Relaxed structures from a DFT study of these cases, among others:
- the etch reaction GaF3(s) + 3 HCl(g) → GaCl3(g) + 3 HF(g) of bulk GaF3 (R-3c)
- the reaction Ga* + 3 F* + 3 SiCl4(g) → Ga vacancy + GaCl3(g) + 3 SiFCl3(g) at a top Ga atom (originally bonded to 5 F) on GaF3(01-12) at its fivefold site
- the reaction GaCl2* + F* + SiCl4(g) → GaCl3* + SiFCl3(g) at a top Ga atom (originally bonded to 5 F) on GaF3(01-12) at its fivefold site
- the reaction Ga* + 3 F* → Ga vacancy + GaF3(g) at a top Ga atom (originally bonded to 5 F) on GaF3(01-12) at its fivefold site
- the vacancy left by removing a top Ga atom (originally bonded to 5 F) and 3 F on GaF3(01-12) at its fivefold site
- the reaction Ga* + 3 F* + 3 HCl(g) → Ga vacancy + GaCl3(g) + 3 HF(g) at a top Ga atom (originally bonded to 5 F) on GaF3(01-12) at its fivefold site
- the reaction GaCl2* + F* + HCl(g) → GaCl3* + HF(g) at a top Ga atom (originally bonded to 5 F) on GaF3(01-12) at its fivefold site
- the reaction GaCl3* → Ga vacancy + GaCl3(g) at a top Ga atom (originally bonded to 5 F) on GaF3(01-12) at its fivefold site

They can include metastable forms and reference structures, such as a clean host or a free molecule. Learned potentials proposed many of the starting structures, and made any amorphous part.

A slab (Cl3F141Ga48), relaxed in r2SCAN+rVV10 with the first 56 atoms held:
192
Lattice="14.2072 0 0 0.9766 14.1736 0 0 0 30" pbc="T T F"
F 6.819 0.623 6
F 13.922 0.623 6
F 3.511 4.167 6.001
F 10.614 4.166 6
F 7.306 7.71 6
F 14.411 7.71 6
F 3.999 11.253 6
F 11.103 11.253 6
F 2.131 0.551 7.268
F 9.235 0.551 7.268
F 4.355 1.89 7.332
F 11.459 1.89 7.331
F 5.927 4.095 7.269
F 13.031 4.095 7.268
F 1.047 5.433 7.332
F 8.151 5.433 7.331
F 2.62 7.638 7.269
F 9.723 7.638 7.268
F 4.843 8.977 7.332
F 11.947 8.977 7.331
F 6.415 11.182 7.269
F 13.519 11.181 7.269
F 1.536 12.52 7.332
F 8.639 12.52 7.331
Ga 0.254 0.226 7.605
Ga 7.357 0.226 7.605
Ga 4.05 3.77 7.606
Ga 11.153 3.77 7.605
Ga 0.742 7.313 7.606
Ga 7.846 7.313 7.605
Ga 4.538 10.857 7.606
Ga 11.642 10.857 7.605
Ga 3.792 0.278 8.02
Ga 10.896 0.278 8.02
Ga 0.484 3.821 8.02
Ga 7.588 3.821 8.02
Ga 4.28 7.365 8.02
Ga 11.384 7.365 8.02
Ga 0.973 10.908 8.02
Ga 8.076 10.908 8.02
F 7.137 2.047 8.249
F 14.241 2.047 8.249
F 2.252 3.317 8.225
F 9.355 3.317 8.225
F 3.829 5.591 8.25
F 10.933 5.591 8.249
F 6.048 6.86 8.226
F 13.151 6.86 8.225
F 7.626 9.134 8.249
F 14.729 9.134 8.25
F 2.74 10.403 8.226
F 9.844 10.403 8.225
F 4.318 12.678 8.249
F 11.421 12.678 8.249
F 6.536 13.947 8.225
F 13.639 13.947 8.225
F 4.581 3.443 9.462
F 11.689 3.418 9.454
F 1.239 7.02 9.51
F 8.312 7.01 9.492
F 5.07 10.535 9.463
F 12.148 10.562 9.485
F 1.761 14.086 9.468
F 8.857 14.072 9.464
F 3.419 0.885 9.711
F 10.529 0.863 9.718
F 7.211 4.41 9.71
F 14.288 4.43 9.692
F 3.921 7.99 9.699
F 10.978 7.958 9.694
F 7.719 11.498 9.717
F 14.823 11.536 9.706
F 2.478 4.411 10.84
F 9.576 4.399 10.841
F 11.934 5.75 10.848
F 13.322 7.941 10.786
F 1.559 9.36 10.813
F 5.772 0.897 10.859
F 12.883 0.879 10.881
F 1.011 2.243 10.88
F 8.127 2.228 10.862
F 4.833 5.787 10.898
F 6.242 7.968 10.937
F 10.068 11.521 10.914
F 2.967 11.55 10.858
F 5.308 12.885 10.874
F 12.401 12.861 10.92
F 8.594 9.307 10.957
Ga 0.474 0.454 11.222
Ga 7.576 0.46 11.214
Ga 4.281 4.012 11.208
Ga 11.383 3.993 11.194
Ga 4.755 11.104 11.206
Ga 8.055 7.53 11.289
Ga 0.928 7.602 11.308
Ga 11.873 11.078 11.279
Ga 0.715 4.031 11.422
Ga 11.628 7.536 11.45
Ga 4.034 0.479 11.474
Ga 11.131 0.457 11.486
Ga 7.836 3.997 11.467
Ga 4.483 7.573 11.46
Ga 1.224 11.075 11.473
Ga 8.315 11.104 11.484
F 9.817 7.03 11.734
F 2.226 0.071 11.844
F 9.319 0.056 11.846
F 3.742 2.306 11.85
F 10.848 2.291 11.835
F 6.021 3.572 11.824
F 13.132 3.579 11.844
F 7.509 5.8 11.845
F 2.735 7.106 11.818
F 11.33 9.358 11.805
F 6.496 10.692 11.824
F 13.634 10.666 11.819
F 8.003 12.942 11.832
F 0.439 5.799 11.862
F 4.224 9.401 11.859
F 0.938 12.927 11.855
F 0.594 8.187 12.939
F 0.13 1.133 13.014
F 7.198 1.118 12.983
F 3.91 4.64 12.997
F 11.024 4.632 12.97
F 4.393 11.747 12.98
F 7.637 8.05 13.091
F 11.571 11.652 13.09
F 4.564 0.139 13.244
F 11.691 0.124 13.239
F 8.422 3.647 13.214
F 1.319 3.686 13.201
F 12.137 7.143 13.224
F 1.797 10.791 13.238
F 8.843 10.82 13.233
F 4.917 7.254 13.306
F 10.029 8.364 13.84
F 6.343 4.592 14.348
F 9.591 1.066 14.449
F 11.964 2.409 14.411
F 8.74 5.988 14.4
F 12.291 9.418 14.435
F 13.903 11.603 14.447
F 6.758 11.737 14.38
F 2.483 1.045 14.465
F 4.932 2.425 14.479
F 5.424 9.523 14.542
F 2.055 13.065 14.505
F 9.155 13.118 14.488
Ga 4.565 4.215 14.649
Ga 11.589 4.196 14.638
F 13.422 4.434 14.616
Ga 4.994 11.335 14.649
Ga 0.698 0.685 14.684
Ga 7.788 0.737 14.668
Ga 8.471 7.822 14.782
Ga 12.094 11.263 14.85
Ga 11.456 7.778 14.926
Ga 1.067 4.114 14.988
Ga 8.132 4.263 15.039
Ga 4.306 0.665 15.096
Ga 11.378 0.667 15.076
Ga 5.023 7.695 15.108
Ga 1.479 11.283 15.085
Ga 8.54 11.362 15.074
F 2.906 3.733 15.342
F 11.501 5.905 15.347
F 3.359 10.863 15.331
F 6.155 0.268 15.394
F 13.274 0.293 15.399
F 7.639 2.413 15.419
F 9.97 3.797 15.396
F 8.045 9.536 15.359
F 10.345 10.877 15.382
F 4.807 13.003 15.445
F 11.907 13.034 15.422
F 0.601 2.393 15.544
F 4.451 5.863 15.461
F 6.772 7.329 15.523
Cl 1.039 8.977 15.592
F 1.175 5.643 15.785
F 9.875 7.721 16.078
F 3.967 8.27 16.341
F 12.53 7.959 16.462
F 7.711 4.818 16.636
F 12.616 10.693 16.626
F 3.912 1.255 16.688
F 11.091 1.3 16.677
F 8.109 11.916 16.673
Ga 13.717 9.302 17.118
Cl 1.158 11.901 17.152
Cl 13.921 8.987 19.164

A slab (Cl3F141Ga48), relaxed in r2SCAN+rVV10 with the first 56 atoms held:
192
Lattice="14.2072 0 0 0.9766 14.1736 0 0 0 30" pbc="T T F"
F 6.819 0.623 6
F 13.922 0.623 6
F 3.511 4.167 6.001
F 10.614 4.166 6
F 7.306 7.71 6
F 14.411 7.71 6
F 3.999 11.253 6
F 11.103 11.253 6
F 2.131 0.551 7.268
F 9.235 0.551 7.268
F 4.355 1.89 7.332
F 11.459 1.89 7.331
F 5.927 4.095 7.269
F 13.031 4.095 7.268
F 1.047 5.433 7.332
F 8.151 5.433 7.331
F 2.62 7.638 7.269
F 9.723 7.638 7.268
F 4.843 8.977 7.332
F 11.947 8.977 7.331
F 6.415 11.182 7.269
F 13.519 11.181 7.269
F 1.536 12.52 7.332
F 8.639 12.52 7.331
Ga 0.254 0.226 7.605
Ga 7.357 0.226 7.605
Ga 4.05 3.77 7.606
Ga 11.153 3.77 7.605
Ga 0.742 7.313 7.606
Ga 7.846 7.313 7.605
Ga 4.538 10.857 7.606
Ga 11.642 10.857 7.605
Ga 3.792 0.278 8.02
Ga 10.896 0.278 8.02
Ga 0.484 3.821 8.02
Ga 7.588 3.821 8.02
Ga 4.28 7.365 8.02
Ga 11.384 7.365 8.02
Ga 0.973 10.908 8.02
Ga 8.076 10.908 8.02
F 7.137 2.047 8.249
F 14.241 2.047 8.249
F 2.252 3.317 8.225
F 9.355 3.317 8.225
F 3.829 5.591 8.25
F 10.933 5.591 8.249
F 6.048 6.86 8.226
F 13.151 6.86 8.225
F 7.626 9.134 8.249
F 14.729 9.134 8.25
F 2.74 10.403 8.226
F 9.844 10.403 8.225
F 4.318 12.678 8.249
F 11.421 12.678 8.249
F 6.536 13.947 8.225
F 13.639 13.947 8.225
F 4.581 3.443 9.462
F 11.689 3.418 9.454
F 1.238 7.021 9.51
F 8.312 7.01 9.493
F 5.07 10.535 9.463
F 12.148 10.561 9.485
F 1.761 14.087 9.468
F 8.857 14.072 9.464
F 3.419 0.885 9.711
F 10.529 0.864 9.718
F 7.211 4.41 9.71
F 14.288 4.43 9.692
F 3.921 7.99 9.699
F 10.978 7.958 9.694
F 7.72 11.498 9.717
F 14.823 11.536 9.706
F 2.477 4.411 10.841
F 9.576 4.398 10.842
F 11.934 5.749 10.848
F 13.322 7.941 10.786
F 1.559 9.36 10.814
F 5.772 0.897 10.859
F 12.883 0.88 10.88
F 1.011 2.243 10.88
F 8.127 2.228 10.862
F 4.832 5.787 10.897
F 6.242 7.968 10.936
F 10.068 11.521 10.913
F 2.967 11.551 10.858
F 5.308 12.886 10.873
F 12.401 12.86 10.92
F 8.594 9.307 10.958
Ga 0.474 0.455 11.222
Ga 7.576 0.46 11.215
Ga 4.281 4.012 11.208
Ga 11.383 3.992 11.194
Ga 4.755 11.104 11.206
Ga 8.055 7.53 11.289
Ga 0.928 7.602 11.309
Ga 11.873 11.077 11.278
Ga 0.715 4.032 11.422
Ga 11.627 7.536 11.45
Ga 4.034 0.479 11.474
Ga 11.132 0.457 11.486
Ga 7.836 3.997 11.467
Ga 4.483 7.574 11.46
Ga 1.224 11.075 11.473
Ga 8.315 11.104 11.484
F 9.817 7.03 11.733
F 2.226 0.072 11.844
F 9.32 0.056 11.846
F 3.742 2.306 11.85
F 10.849 2.29 11.835
F 6.021 3.572 11.825
F 13.132 3.58 11.845
F 7.509 5.799 11.845
F 2.735 7.106 11.819
F 11.33 9.358 11.805
F 6.497 10.692 11.824
F 13.634 10.665 11.819
F 8.003 12.942 11.833
F 0.439 5.799 11.862
F 4.224 9.401 11.858
F 0.938 12.928 11.854
F 0.594 8.186 12.941
F 0.131 1.135 13.013
F 7.2 1.118 12.984
F 3.909 4.64 12.997
F 11.023 4.631 12.971
F 4.394 11.748 12.979
F 7.636 8.05 13.091
F 11.571 11.65 13.09
F 4.565 0.139 13.244
F 11.692 0.123 13.238
F 8.421 3.647 13.215
F 1.318 3.688 13.202
F 12.136 7.141 13.223
F 1.796 10.79 13.239
F 8.844 10.822 13.233
F 4.919 7.254 13.304
F 10.028 8.363 13.84
F 9.594 1.067 14.45
F 11.966 2.408 14.411
F 6.342 4.593 14.35
F 8.739 5.988 14.399
F 12.29 9.416 14.438
F 13.902 11.601 14.445
F 6.759 11.738 14.379
F 2.485 1.047 14.463
F 4.933 2.426 14.477
F 5.424 9.524 14.539
F 2.058 13.066 14.495
F 9.157 13.12 14.492
Ga 4.564 4.216 14.649
Ga 11.588 4.194 14.639
F 13.42 4.434 14.623
Ga 4.994 11.337 14.648
Ga 0.701 0.685 14.682
Ga 7.79 0.738 14.669
Ga 8.469 7.822 14.783
Ga 12.094 11.262 14.849
Ga 11.453 7.776 14.925
Ga 1.067 4.113 14.991
Ga 8.132 4.264 15.04
Ga 4.308 0.666 15.095
Ga 11.381 0.664 15.075
Ga 5.021 7.697 15.106
Ga 1.479 11.288 15.085
Ga 8.54 11.362 15.074
F 2.906 3.733 15.343
F 11.496 5.904 15.347
F 3.359 10.865 15.33
F 6.156 0.27 15.393
F 13.276 0.29 15.394
F 7.642 2.413 15.422
F 9.97 3.795 15.398
F 8.044 9.537 15.358
F 10.344 10.876 15.384
F 4.809 13.004 15.445
F 11.906 13.031 15.42
F 0.602 2.391 15.544
F 4.447 5.866 15.458
F 6.769 7.332 15.524
Cl 1.038 8.981 15.597
F 1.174 5.641 15.791
F 9.873 7.721 16.078
F 3.961 8.276 16.334
F 12.528 7.955 16.463
F 7.71 4.824 16.635
F 12.617 10.694 16.627
F 3.915 1.259 16.687
F 11.097 1.29 16.678
F 8.108 11.915 16.673
Ga 13.711 9.297 17.119
Cl 1.162 11.916 17.148
Cl 13.917 8.99 19.165

A slab (Cl3F141Ga48), relaxed in r2SCAN+rVV10 with the first 56 atoms held:
192
Lattice="14.2072 0 0 0.9766 14.1736 0 0 0 30" pbc="T T F"
F 6.819 0.623 6
F 13.922 0.623 6
F 3.511 4.167 6.001
F 10.614 4.166 6
F 7.306 7.71 6
F 14.411 7.71 6
F 3.999 11.253 6
F 11.103 11.253 6
F 2.131 0.551 7.268
F 9.235 0.551 7.268
F 4.355 1.89 7.332
F 11.459 1.89 7.331
F 5.927 4.095 7.269
F 13.031 4.095 7.268
F 1.047 5.433 7.332
F 8.151 5.433 7.331
F 2.62 7.638 7.269
F 9.723 7.638 7.268
F 4.843 8.977 7.332
F 11.947 8.977 7.331
F 6.415 11.182 7.269
F 13.519 11.181 7.269
F 1.536 12.52 7.332
F 8.639 12.52 7.331
Ga 0.254 0.226 7.605
Ga 7.357 0.226 7.605
Ga 4.05 3.77 7.606
Ga 11.153 3.77 7.605
Ga 0.742 7.313 7.606
Ga 7.846 7.313 7.605
Ga 4.538 10.857 7.606
Ga 11.642 10.857 7.605
Ga 3.792 0.278 8.02
Ga 10.896 0.278 8.02
Ga 0.484 3.821 8.02
Ga 7.588 3.821 8.02
Ga 4.28 7.365 8.02
Ga 11.384 7.365 8.02
Ga 0.973 10.908 8.02
Ga 8.076 10.908 8.02
F 7.137 2.047 8.249
F 14.241 2.047 8.249
F 2.252 3.317 8.225
F 9.355 3.317 8.225
F 3.829 5.591 8.25
F 10.933 5.591 8.249
F 6.048 6.86 8.226
F 13.151 6.86 8.225
F 7.626 9.134 8.249
F 14.729 9.134 8.25
F 2.74 10.403 8.226
F 9.844 10.403 8.225
F 4.318 12.678 8.249
F 11.421 12.678 8.249
F 6.536 13.947 8.225
F 13.639 13.947 8.225
F 4.577 3.443 9.464
F 11.692 3.414 9.45
F 1.231 7.028 9.521
F 8.31 7.012 9.496
F 5.072 10.534 9.462
F 12.146 10.563 9.487
F 1.764 14.085 9.465
F 8.856 14.07 9.464
F 3.417 0.884 9.711
F 10.524 0.862 9.717
F 7.208 4.408 9.71
F 14.287 4.436 9.69
F 3.93 7.989 9.702
F 10.987 7.958 9.697
F 7.72 11.495 9.719
F 14.81 11.552 9.695
F 2.476 4.411 10.847
F 9.574 4.393 10.834
F 11.937 5.748 10.843
F 13.33 7.949 10.804
F 1.555 9.362 10.8
F 2.968 11.553 10.842
F 5.77 0.893 10.859
F 12.882 0.876 10.874
F 1.009 2.247 10.875
F 8.124 2.224 10.862
F 4.834 5.783 10.903
F 10.066 11.522 10.916
F 5.305 12.883 10.875
F 12.4 12.859 10.917
F 6.247 7.967 10.952
F 8.595 9.306 10.96
Ga 0.474 0.459 11.214
Ga 7.575 0.457 11.214
Ga 4.28 4.011 11.212
Ga 11.382 3.991 11.187
Ga 4.754 11.101 11.203
Ga 8.061 7.528 11.299
Ga 0.931 7.611 11.338
Ga 11.869 11.076 11.283
Ga 0.711 4.039 11.419
Ga 1.218 11.079 11.44
Ga 4.033 0.478 11.474
Ga 11.13 0.454 11.482
Ga 7.835 3.995 11.467
Ga 11.633 7.534 11.455
Ga 4.486 7.571 11.465
Ga 8.315 11.101 11.487
F 9.824 7.024 11.733
F 2.223 0.075 11.844
F 9.319 0.054 11.848
F 10.849 2.285 11.828
F 6.02 3.568 11.825
F 13.131 3.581 11.843
F 7.512 5.797 11.849
F 2.739 7.103 11.818
F 11.329 9.359 11.808
F 6.495 10.693 11.828
F 13.635 10.671 11.815
F 8.001 12.939 11.834
F 3.741 2.303 11.852
F 0.439 5.804 11.874
F 4.223 9.401 11.859
F 0.944 12.929 11.85
F 0.121 1.138 13.004
F 7.196 1.112 12.984
F 3.905 4.632 13.005
F 11.023 4.614 12.958
F 0.627 8.21 12.973
F 4.387 11.743 12.979
F 7.665 8.047 13.104
F 11.573 11.66 13.092
F 4.56 0.13 13.244
F 11.692 0.115 13.235
F 8.416 3.642 13.214
F 1.289 3.678 13.203
F 12.17 7.14 13.216
F 1.808 10.783 13.196
F 8.847 10.817 13.237
F 4.925 7.25 13.307
F 10.065 8.334 13.852
F 11.985 2.395 14.376
F 6.338 4.576 14.354
F 8.716 5.979 14.426
F 12.31 9.45 14.435
F 6.757 11.729 14.39
F 13.912 11.681 14.42
F 2.486 1.056 14.453
F 9.592 1.058 14.458
F 4.93 2.415 14.488
F 2.072 13.087 14.508
F 9.158 13.112 14.484
Ga 11.567 4.167 14.633
F 5.42 9.524 14.563
Ga 4.989 11.327 14.646
Ga 0.702 0.718 14.672
Ga 7.785 0.726 14.668
Ga 4.559 4.208 14.658
F 13.397 4.45 14.726
Ga 8.499 7.817 14.802
Ga 11.517 7.78 14.932
Ga 12.107 11.275 14.854
Ga 1.068 4.138 14.983
Ga 8.124 4.247 15.046
Ga 1.488 11.305 14.984
Ga 4.307 0.656 15.094
Ga 11.386 0.669 15.066
Ga 5.004 7.688 15.112
Ga 8.55 11.356 15.078
F 2.904 3.715 15.348
F 11.353 5.867 15.285
F 3.327 10.861 15.31
F 6.149 0.249 15.391
F 13.293 0.294 15.398
F 7.62 2.395 15.421
F 9.948 3.725 15.378
F 8.061 9.534 15.363
F 10.36 10.892 15.399
F 4.792 12.99 15.444
F 11.914 13.044 15.434
F 0.606 2.411 15.544
F 4.465 5.851 15.481
F 6.761 7.353 15.53
F 0.902 9.563 15.538
F 1.258 5.703 15.68
F 9.905 7.755 16.098
F 3.861 8.27 16.263
Cl 12.996 7.681 16.639
F 12.683 10.732 16.627
F 3.898 1.226 16.69
F 11.132 1.321 16.665
F 7.712 4.786 16.651
F 8.117 11.919 16.674
Ga 14.142 9.696 17.131
Cl 1.149 11.884 17.132
Cl 14.653 9.181 19.102
